Relaxed structures: MoSeTe on InSe

In the stack, the two sheets are strained by up to about 3% to share a cell.

The stack (In6Mo4Se10Te4), relaxed in r2SCAN+rVV10:
24
Lattice="6.8979 0 0 -3.449 5.9738 0 0 0 26.5502" pbc="T T F"
Se 2.299 0 6.992
Se -1.149 1.991 6.991
Se 2.299 3.983 6.991
In 0 0 8.278
In 3.449 1.991 8.279
In 0 3.982 8.278
In 0 0 11.06
In 3.449 1.992 11.055
In 0 3.982 11.06
Se 2.301 0.004 12.348
Se 5.745 1.991 12.353
Se 2.3 3.978 12.351
Te 0.314 2.162 16.098
Te 3.758 2.161 16.095
Te -1.416 5.143 16.104
Te 2.033 5.152 16.101
Mo 0.31 0.171 17.944
Mo 3.758 0.171 17.943
Mo -1.414 3.154 17.943
Mo 2.035 3.158 17.942
Se 0.31 2.162 19.541
Se 3.759 2.161 19.541
Se -1.415 5.148 19.542
Se 2.034 5.149 19.541
